Relaxed structures: P-43m Cu3TaTe4(110) on P63/mmc WSe2(0001)

2 cells of Cu3TaTe4(110) on 10 of WSe2(0001), with [001] along [1-100]; the film is strained by −1.3% and −3.3% in the plane and +1.8% along its normal. The learned potential PET-MAD placed the film on the substrate, for up to three pairs of terminations. DFT then relaxed up to 6 Å on each side of the interface, with the rest of the substrate held and the rest of the film rigid, and the same atoms of each slab alone.

The interface (36 Cu, 80 Se, 12 Ta, 48 Te and 40 W atoms), relaxed in r2SCAN+rVV10:
216
Lattice="0 5.7146 0 -16.4966 0 0 0 0 64.8" pbc="T T F"
Se -14.841 0.946 6.754
Se -11.541 0.946 6.754
Se -8.242 0.946 6.754
Se -4.942 0.946 6.754
Se -1.643 0.946 6.754
Se -16.49 3.803 6.754
Se -13.191 3.803 6.754
Se -9.892 3.803 6.754
Se -6.592 3.803 6.754
Se -3.293 3.803 6.754
W -16.493 1.898 8.418
W -13.194 1.898 8.418
W -9.894 1.898 8.418
W -6.595 1.898 8.418
W -3.296 1.898 8.418
W -14.843 4.755 8.418
W -11.544 4.755 8.418
W -8.245 4.755 8.418
W -4.945 4.755 8.418
W -1.646 4.755 8.418
Se -14.843 0.945 10.078
Se -11.544 0.945 10.078
Se -8.245 0.945 10.078
Se -4.945 0.945 10.078
Se -1.646 0.945 10.078
Se -16.493 3.803 10.078
Se -13.193 3.803 10.078
Se -9.894 3.803 10.078
Se -6.595 3.803 10.078
Se -3.296 3.803 10.078
Se -13.197 1.905 13.394
Se -9.898 1.905 13.394
Se -6.599 1.905 13.394
Se -3.299 1.905 13.394
Se 0 1.905 13.394
Se -14.847 4.762 13.394
Se -11.548 4.762 13.394
Se -8.248 4.762 13.394
Se -4.949 4.762 13.394
Se -1.65 4.762 13.394
W -14.847 0.952 15.061
W -11.548 0.952 15.061
W -8.248 0.952 15.061
W -4.949 0.952 15.061
W -1.65 0.952 15.061
W -13.197 3.81 15.061
W -9.898 3.81 15.061
W -6.599 3.81 15.061
W -3.299 3.81 15.061
W 0 3.81 15.061
Se -13.197 1.905 16.727
Se -9.898 1.905 16.727
Se -6.599 1.905 16.727
Se -3.299 1.905 16.727
Se 0 1.905 16.727
Se -14.847 4.762 16.727
Se -11.548 4.762 16.727
Se -8.248 4.762 16.727
Se -4.949 4.762 16.727
Se -1.65 4.762 16.727
Se -14.847 0.952 19.936
Se -11.548 0.952 19.936
Se -8.248 0.952 19.936
Se -4.949 0.952 19.936
Se -1.65 0.952 19.936
Se -13.197 3.81 19.936
Se -9.898 3.81 19.936
Se -6.599 3.81 19.936
Se -3.299 3.81 19.936
Se 0 3.81 19.936
W -13.197 1.905 21.602
W -9.898 1.905 21.602
W -6.599 1.905 21.602
W -3.299 1.905 21.602
W 0 1.905 21.602
W -14.847 4.762 21.602
W -11.548 4.762 21.602
W -8.248 4.762 21.602
W -4.949 4.762 21.602
W -1.65 4.762 21.602
Se -14.847 0.952 23.268
Se -11.548 0.952 23.268
Se -8.248 0.952 23.268
Se -4.949 0.952 23.268
Se -1.65 0.952 23.268
Se -13.197 3.81 23.268
Se -9.898 3.81 23.268
Se -6.599 3.81 23.268
Se -3.299 3.81 23.268
Se 0 3.81 23.268
Se -16.486 0.027 26.492
Se -13.163 0.025 26.489
Se -3.293 0.018 26.549
Se -14.835 2.889 26.477
Se -11.491 2.889 26.515
Se -4.942 2.887 26.545
Se -1.635 2.89 26.502
Se -9.858 0.021 26.57
Se -6.592 0.011 26.573
Se -8.225 2.895 26.569
W -13.18 1.95 28.132
W -14.833 4.793 28.145
W -16.477 1.931 28.156
W -9.87 1.927 28.218
W -6.585 1.922 28.217
W -3.259 1.942 28.18
W -11.536 4.79 28.192
W -4.932 4.783 28.232
W -1.608 4.783 28.18
W -8.236 4.783 28.258
Se -16.456 0.032 29.837
Se -13.209 0.069 29.788
Se -4.906 2.849 29.844
Se -14.83 2.889 29.814
Se -11.543 2.87 29.828
Se -1.605 2.883 29.85
Se -9.935 0.027 29.938
Se -6.577 0.032 29.898
Se -3.232 0.044 29.864
Se -8.229 2.867 29.91
Cu -3.205 0.182 32.287
Cu -10.812 0.081 32.377
Te -12.794 4.245 32.602
Te -5.102 4.317 32.754
Te -2.153 1.518 34.237
Te -10.263 1.551 34.406
Te -14.659 1.582 34.645
Ta -12.513 0.101 34.664
Ta -4.403 0.131 34.742
Cu -12.453 2.915 34.739
Cu -4.284 2.941 34.745
Te -6.506 1.648 34.837
Cu -2.145 0.205 36.618
Cu -10.389 0.184 36.669
Te -8.37 4.321 36.668
Te -0.114 4.341 36.651
Cu -14.525 0.131 36.759
Cu -6.283 0.073 36.843
Te -12.43 4.341 36.867
Te -4.157 4.33 36.902
Ta -8.366 0.119 38.849
Ta -0.117 0.119 38.849
Te -10.552 1.616 38.849
Te -2.303 1.616 38.849
Te -14.436 1.628 38.851
Te -6.188 1.628 38.851
Cu -8.377 2.98 38.85
Cu -0.129 2.98 38.85
Te -12.493 4.34 40.913
Te -4.245 4.34 40.913
Cu -14.555 0.153 40.974
Cu -10.428 0.158 40.977
Cu -6.307 0.153 40.974
Cu -2.18 0.158 40.977
Te -8.372 4.336 41.038
Te -0.124 4.336 41.038
Ta -12.49 0.119 43.101
Ta -4.242 0.119 43.101
Te -14.676 1.616 43.101
Te -10.312 1.628 43.103
Te -6.428 1.616 43.101
Te -2.064 1.628 43.103
Cu -12.501 2.98 43.102
Cu -4.253 2.98 43.102
Cu -14.552 0.158 45.229
Cu -10.431 0.153 45.226
Cu -6.304 0.158 45.229
Cu -2.183 0.153 45.226
Te -8.369 4.34 45.165
Te -0.12 4.34 45.165
Te -12.496 4.336 45.29
Te -4.248 4.336 45.29
Ta -8.366 0.119 47.353
Ta -0.117 0.119 47.353
Te -14.436 1.628 47.355
Te -10.552 1.616 47.353
Te -6.188 1.628 47.355
Te -2.303 1.616 47.353
Cu -8.377 2.98 47.354
Cu -0.129 2.98 47.354
Te -12.493 4.34 49.417
Te -4.245 4.34 49.417
Cu -14.555 0.153 49.478
Cu -10.428 0.158 49.481
Cu -6.307 0.153 49.478
Cu -2.18 0.158 49.481
Te -8.372 4.336 49.542
Te -0.124 4.336 49.542
Ta -12.49 0.119 51.605
Ta -4.242 0.119 51.605
Te -14.676 1.616 51.605
Te -10.312 1.628 51.607
Te -6.428 1.616 51.605
Te -2.064 1.628 51.607
Cu -12.501 2.98 51.606
Cu -4.253 2.98 51.606
Cu -14.563 0.137 53.717
Cu -6.315 0.137 53.717
Cu -10.438 0.195 53.748
Cu -2.19 0.195 53.748
Te -8.388 4.328 53.683
Te -0.14 4.328 53.683
Te -12.485 4.343 53.79
Te -4.236 4.343 53.79
Te -14.393 1.66 55.798
Te -6.145 1.66 55.798
Ta -8.394 0.122 55.869
Ta -0.146 0.122 55.869
Te -10.557 1.585 55.919
Te -2.308 1.585 55.919
Cu -8.383 2.981 55.9
Cu -0.134 2.981 55.9
Cu -14.606 5.649 57.56
Cu -6.357 5.649 57.56
Te -8.376 4.348 58.106
Te -0.128 4.348 58.106

The strained slab of P-43m Cu3TaTe4(110) alone (36 Cu, 12 Ta and 48 Te atoms), relaxed in r2SCAN+rVV10:
96
Lattice="0 5.7146 0 -16.4966 0 0 0 0 40.32" pbc="T T F"
Te -12.514 4.39 7.302
Te -4.264 4.389 7.302
Cu -2.262 0 7.835
Cu -10.511 5.714 7.835
Ta -12.514 0.16 9.532
Ta -4.266 0.159 9.532
Te -14.673 1.622 9.468
Te -6.425 1.621 9.467
Cu -12.506 3.02 9.499
Cu -4.259 3.02 9.499
Te -10.28 1.706 9.608
Te -2.033 1.706 9.609
Cu -14.556 0.229 11.64
Cu -6.309 0.229 11.64
Te -8.361 4.382 11.594
Te -0.113 4.383 11.594
Cu -10.45 0.165 11.672
Cu -2.203 0.165 11.673
Te -12.519 4.36 11.711
Te -4.271 4.36 11.711
Ta -8.371 0.162 13.78
Ta -0.122 0.162 13.78
Te -14.441 1.671 13.783
Te -10.557 1.659 13.781
Te -6.193 1.671 13.783
Te -2.308 1.659 13.781
Cu -8.382 3.023 13.781
Cu -0.134 3.023 13.781
Te -12.498 4.382 15.844
Te -4.25 4.382 15.844
Cu -14.56 0.196 15.906
Cu -10.433 0.201 15.908
Cu -6.312 0.196 15.906
Cu -2.184 0.201 15.908
Te -8.377 4.379 15.969
Te -0.129 4.379 15.969
Ta -12.495 0.162 18.033
Ta -4.247 0.162 18.033
Te -14.681 1.659 18.033
Te -10.317 1.671 18.035
Te -6.433 1.659 18.033
Te -2.069 1.671 18.035
Cu -12.506 3.023 18.034
Cu -4.258 3.023 18.034
Te -8.374 4.382 20.096
Te -0.125 4.382 20.096
Cu -14.557 0.201 20.16
Cu -10.436 0.196 20.158
Cu -6.309 0.201 20.16
Cu -2.188 0.196 20.158
Te -12.501 4.379 20.221
Te -4.253 4.379 20.221
Ta -8.371 0.162 22.285
Ta -0.122 0.162 22.285
Te -14.441 1.671 22.287
Te -10.557 1.659 22.285
Te -6.193 1.671 22.287
Te -2.308 1.659 22.285
Cu -8.382 3.023 22.285
Cu -0.134 3.023 22.285
Te -12.498 4.382 24.348
Te -4.25 4.382 24.348
Cu -14.56 0.196 24.41
Cu -10.433 0.201 24.412
Cu -6.312 0.196 24.41
Cu -2.184 0.201 24.412
Te -8.377 4.379 24.473
Te -0.129 4.379 24.473
Ta -12.495 0.162 26.537
Ta -4.247 0.162 26.537
Te -14.681 1.659 26.537
Te -10.317 1.671 26.538
Te -6.433 1.659 26.537
Te -2.069 1.671 26.538
Cu -12.506 3.023 26.538
Cu -4.258 3.023 26.538
Cu -14.568 0.18 28.648
Cu -6.32 0.18 28.648
Te -8.393 4.37 28.614
Te -0.145 4.37 28.614
Cu -10.443 0.238 28.679
Cu -2.195 0.238 28.679
Te -12.489 4.385 28.722
Te -4.241 4.385 28.722
Te -14.398 1.703 30.729
Te -6.15 1.703 30.729
Ta -8.399 0.165 30.8
Ta -0.15 0.165 30.8
Cu -8.387 3.024 30.831
Cu -0.139 3.024 30.831
Te -10.562 1.628 30.85
Te -2.313 1.628 30.85
Cu -14.611 5.691 32.491
Cu -6.362 5.691 32.491
Te -8.381 4.391 33.038
Te -0.133 4.391 33.038
